Relaxed structures: F-43m NiMnSb(111) on P63mc InN(0001)A

3 cells of NiMnSb(111) on 4 of InN(0001)A, with [1-21] along [11-20]; the film is strained by −1.5% and −1.5% in the plane and +1.6% along its normal. The learned potential PET-MAD placed the film on the substrate, for up to three pairs of terminations. DFT then relaxed up to 6 Å on each side of the interface, with the rest of the substrate held and the rest of the film rigid, and the same atoms of each slab alone.

The interface (32 In, 12 Mn, 32 N, 12 Ni and 12 Sb atoms), relaxed in r2SCAN+rVV10:
100
Lattice="7.0808 0 0 -3.5404 6.1322 0 0 0 50.4" pbc="T T F"
In 5.3 1.017 7.052
N 5.31 1.019 9.243
N 1.77 1.018 9.458
N -0.001 4.084 9.453
N 3.542 4.084 9.458
In 0.01 2.048 9.92
In 3.529 2.047 9.924
In -1.77 5.106 9.865
In 1.77 5.094 9.922
N -0.009 2.038 12.121
N 3.55 2.038 12.124
N -1.771 5.11 12.107
N 1.77 5.12 12.123
In 1.77 1.017 12.741
In -0.004 4.089 12.741
In 3.545 4.089 12.741
In 5.311 1.021 12.772
N 1.77 1.022 14.929
N 5.311 1.022 14.929
N 0 4.088 14.929
N 3.54 4.088 14.929
In 0 2.044 15.624
In 3.54 2.044 15.624
In -1.77 5.11 15.624
In 1.77 5.11 15.624
N 0 2.044 17.791
N 3.54 2.044 17.791
N -1.77 5.11 17.791
N 1.77 5.11 17.791
In 1.77 1.022 18.485
In 5.311 1.022 18.485
In 0 4.088 18.485
In 3.54 4.088 18.485
N 1.77 1.022 20.652
N 5.311 1.022 20.652
N 0 4.088 20.652
N 3.54 4.088 20.652
In 0 2.044 21.347
In 3.54 2.044 21.347
In -1.77 5.11 21.347
In 1.77 5.11 21.347
N 0 2.044 23.514
N 3.54 2.044 23.514
N -1.77 5.11 23.514
N 1.77 5.11 23.514
In 1.77 1.022 24.208
In 5.311 1.022 24.208
In 0 4.088 24.208
In 3.54 4.088 24.208
N 1.769 1.021 26.412
N 5.163 1.065 26.371
N 0.034 3.94 26.371
N 3.649 4.193 26.371
In 1.768 5.11 26.873
In -0.085 1.877 27.113
In 3.437 2.199 27.113
In -1.586 5.12 27.113
N 1.767 5.109 28.97
N -0.339 1.493 29.31
N 3.228 2.609 29.31
N -1.129 5.094 29.311
In 4.355 0.754 29.67
In 0.7 3.399 29.669
In 3.781 5.038 29.67
Mn -0.45 1.2 31.208
Mn 3.027 2.852 31.211
Mn -0.819 5.146 31.212
Ni 4.152 0.982 32.236
Ni 0.606 3.107 32.236
Ni 4.08 5.107 32.236
Sb 1.766 1.021 33.094
Sb 5.306 3.066 33.078
Sb 1.766 5.109 33.07
Mn 4.133 1.012 34.764
Mn 0.588 3.075 34.764
Mn 4.115 5.106 34.764
Ni 1.766 1.021 35.637
Ni 5.306 3.065 35.634
Ni 1.766 5.109 35.642
Sb 6.487 1.022 36.494
Sb 2.946 3.066 36.494
Sb -0.594 5.11 36.494
Mn 1.766 1.022 38.214
Mn 5.306 3.066 38.214
Mn 1.766 5.11 38.214
Ni 6.487 1.022 39.075
Ni 2.946 3.066 39.075
Ni -0.594 5.11 39.075
Sb 4.126 1.022 39.935
Sb 0.586 3.066 39.935
Sb 4.126 5.11 39.935
Mn 6.487 1.022 41.655
Mn 2.946 3.066 41.655
Mn -0.594 5.11 41.655
Ni 4.126 1.022 42.516
Ni 0.586 3.066 42.516
Ni 4.126 5.11 42.516
Sb 1.766 1.022 43.376
Sb 5.306 3.066 43.376
Sb 1.766 5.11 43.376

The strained slab of F-43m NiMnSb(111) alone (12 Mn, 12 Ni and 12 Sb atoms), relaxed in r2SCAN+rVV10:
36
Lattice="7.0808 0 0 -3.5404 6.1322 0 0 0 25.6" pbc="T T F"
Mn 6.486 1.02 6.824
Mn 2.946 3.064 6.824
Mn -0.595 5.108 6.824
Ni 4.126 1.02 7.657
Ni 0.585 3.064 7.657
Ni 4.126 5.108 7.657
Sb 1.766 1.021 8.492
Sb 5.306 3.065 8.492
Sb 1.766 5.109 8.492
Mn 4.124 1.018 10.192
Mn 0.584 3.062 10.192
Mn 4.124 5.106 10.192
Ni 1.765 1.02 11.067
Ni 5.305 3.064 11.067
Ni 1.765 5.108 11.067
Sb 6.486 1.021 11.94
Sb 2.946 3.065 11.94
Sb -0.595 5.109 11.94
Mn 1.766 1.021 13.66
Mn 5.306 3.065 13.66
Mn 1.766 5.109 13.66
Ni 6.486 1.021 14.521
Ni 2.946 3.065 14.521
Ni -0.595 5.109 14.521
Sb 4.126 1.021 15.381
Sb 0.586 3.065 15.381
Sb 4.126 5.109 15.381
Mn 6.486 1.021 17.101
Mn 2.946 3.065 17.101
Mn -0.595 5.109 17.101
Ni 4.126 1.021 17.962
Ni 0.586 3.065 17.962
Ni 4.126 5.109 17.962
Sb 1.766 1.021 18.822
Sb 5.306 3.065 18.822
Sb 1.766 5.109 18.822

The interface (32 In, 12 Mn, 32 N, 12 Ni and 12 Sb atoms), relaxed in r2SCAN+rVV10:
100
Lattice="7.0808 0 0 -3.5404 6.1322 0 0 0 50.4" pbc="T T F"
N 3.545 2.076 7.55
N -1.799 5.09 7.554
N 1.802 5.083 7.557
In 3.544 4.084 8.133
In 1.969 0.907 8.17
In 5.117 0.903 8.168
In -0.001 4.304 8.169
N 1.759 1.03 10.326
N 5.324 1.029 10.324
N 0 4.071 10.326
N 3.54 4.085 10.354
In 0 2.042 11.023
In 3.541 2.064 11.007
In -1.789 5.098 11.005
In 1.789 5.098 11.005
N 0 2.044 13.173
N 3.54 2.044 13.173
N -1.77 5.11 13.173
N 1.77 5.11 13.173
In 1.77 1.022 13.867
In 5.311 1.022 13.867
In 0 4.088 13.867
In 3.54 4.088 13.867
N 1.77 1.022 16.034
N 5.311 1.022 16.034
N 0 4.088 16.034
N 3.54 4.088 16.034
In 0 2.044 16.729
In 3.54 2.044 16.729
In -1.77 5.11 16.729
In 1.77 5.11 16.729
N 0 2.044 18.896
N 3.54 2.044 18.896
N -1.77 5.11 18.896
N 1.77 5.11 18.896
In 1.77 1.022 19.59
In 5.311 1.022 19.59
In 0 4.088 19.59
In 3.54 4.088 19.59
N 1.77 1.022 21.757
N 5.311 1.022 21.757
N 0 4.088 21.757
N 3.54 4.088 21.757
In 0 2.044 22.451
In 3.54 2.044 22.451
In -1.77 5.11 22.451
In 1.77 5.11 22.451
N 3.522 2.076 24.623
N -1.758 5.127 24.619
N 1.794 5.118 24.625
N 0.012 2.028 24.659
In 5.272 1.033 25.3
In 0.012 4.103 25.283
In 1.804 1.013 25.365
In 3.57 4.11 25.355
N 0.035 4.104 27.441
N 5.199 1.071 27.471
N 3.618 4.168 27.532
N 1.826 1.014 27.6
In -0.039 2.039 27.964
In 1.786 5.158 28.201
In 3.517 2.168 28.395
In -1.651 5.084 28.388
N -0.183 1.799 30.116
Mn 1.589 1.064 30.567
Mn -1.644 2.921 30.677
Mn 1.723 4.994 30.889
Ni 2.956 2.943 31.444
Ni -0.674 5.056 31.427
Ni 6.445 0.891 31.691
Sb 4.048 0.935 32.415
Sb 4.13 4.981 32.418
Sb 0.592 3.027 32.517
Mn 2.951 2.977 34.114
Mn -0.629 5.042 34.109
Mn 6.459 0.924 34.174
Ni 4.103 0.938 35.003
Ni 0.575 2.995 35.035
Ni 4.111 5.023 35.005
Sb 1.749 0.942 35.872
Sb 5.29 2.986 35.872
Sb 1.749 5.03 35.872
Mn 4.109 0.942 37.593
Mn 0.569 2.986 37.593
Mn 4.109 5.03 37.593
Ni 1.749 0.942 38.453
Ni 5.29 2.986 38.453
Ni 1.749 5.03 38.453
Sb 6.47 0.942 39.313
Sb 2.929 2.986 39.313
Sb -0.611 5.03 39.313
Mn 1.749 0.942 41.034
Mn 5.29 2.986 41.034
Mn 1.749 5.03 41.034
Ni 6.47 0.942 41.894
Ni 2.929 2.986 41.894
Ni -0.611 5.03 41.894
Sb 4.109 0.942 42.754
Sb 0.569 2.986 42.754
Sb 4.109 5.03 42.754
